Relaxed structures from a DFT study of the aqueous equilibrium [MoO2F3(H2O)]⁻ ⇌ [MoO2F3(OH)]²⁻ + H⁺

They can include metastable forms and fragments. Learned potentials proposed many of the starting structures.

A dissolved species (3 F, 1 H, 1 Mo and 3 O atoms, charge -2, singlet), relaxed in B3LYP-D4 in a continuum of water:
8
pbc="F F F"
Mo -0.319 -0.108 0.255
F 0.761 -0.959 -1.3
F -0.851 1.126 -1.323
F -1.843 -1.119 -0.493
O 1.31 0.976 0.407
O 0.122 -1.437 1.266
O -1.204 0.903 1.331
H 2.024 0.618 -0.143

A dissolved species with 12 outer waters (3 F, 25 H, 1 Mo and 15 O atoms, charge -2, singlet), relaxed in B3LYP-D4 in a continuum of water:
44
pbc="F F F"
Mo 0.907 0.748 0.225
F 2.231 0.405 1.609
F -0.397 0.431 1.893
F 0.815 -1.363 0.315
O 1.928 0.605 -1.129
O -0.764 0.611 -0.776
O 0.882 2.451 0.513
H -1.591 0.758 -0.269
O 1.331 -0.701 -4.036
H 1.085 -1.103 -4.882
H 1.105 -1.384 -3.359
O -1.989 -1.519 -2.148
H -1.557 -0.716 -1.784
H -2.483 -1.868 -1.368
O 1.366 3.59 3.033
H 0.97 2.865 3.573
H 1.18 3.309 2.113
O 0.542 -2.554 -2.089
H 0.777 -2.12 -1.236
H -0.411 -2.303 -2.192
O -0.27 1.513 -3.364
H 0.312 0.775 -3.655
H -0.568 1.228 -2.473
O -3.19 -2.248 0.257
H -3.196 -1.33 0.603
H -2.377 -2.651 0.651
O 4.099 3.373 3.263
H 4.386 4.146 3.77
H 3.116 3.468 3.198
O -0.816 -3.284 1.223
H -0.224 -2.537 0.976
H -0.586 -3.98 0.568
O -2.879 0.434 1.074
H -3.46 1.099 1.474
H -2.041 0.449 1.597
O 1.008 3.718 -2.15
H 1.017 3.41 -1.225
H 0.616 2.962 -2.643
O 0.242 1.379 4.285
H -0.034 0.978 3.425
H -0.585 1.559 4.757
O 0.005 -4.997 -0.87
H 0.231 -4.196 -1.401
H -0.734 -5.409 -1.344

A dissolved species with 12 outer waters (3 F, 25 H, 1 Mo and 15 O atoms, charge -2, singlet), relaxed in B3LYP-D4 in a continuum of water:
44
pbc="F F F"
Mo 0.677 -2.24 0.23
F 1.006 -3.371 1.808
F -1.315 -2.751 0.662
F 0.551 -4.054 -0.658
O 2.334 -2.101 -0.224
O -0.05 -1.513 -1.391
O 0.45 -0.837 1.247
H -0.864 -0.946 -1.387
O 3.655 0.391 0.281
H 3.289 -0.488 0.054
H 3.303 0.559 1.184
O 1.97 2.057 -1.161
H 2.602 1.506 -0.637
H 1.147 2.058 -0.627
O -1.135 -0.293 3.453
H -0.586 -0.551 2.678
H -0.509 -0.244 4.192
O -2.073 2.064 2.475
H -1.708 1.277 2.956
H -2.036 2.802 3.101
O 2.283 0.666 2.707
H 1.901 1.554 2.781
H 1.585 0.135 2.264
O -4.447 0.645 1.764
H -3.679 1.201 2.011
H -4.067 -0.07 1.201
O 1.375 0.143 -3.042
H 0.894 -0.503 -2.469
H 1.612 0.872 -2.414
O -0.997 1.085 -4.072
H -0.087 0.805 -3.8
H -0.932 2.039 -4.227
O -3.452 -1.307 0.049
H -3.061 -0.717 -0.63
H -2.685 -1.863 0.333
O -2.002 0.403 -1.583
H -1.491 0.969 -0.953
H -1.741 0.7 -2.487
O 3.59 -1.595 -2.761
H 2.894 -0.94 -2.989
H 3.3 -1.914 -1.886
O -0.423 1.629 0.297
H -0.979 1.97 1.035
H -0.094 0.768 0.634
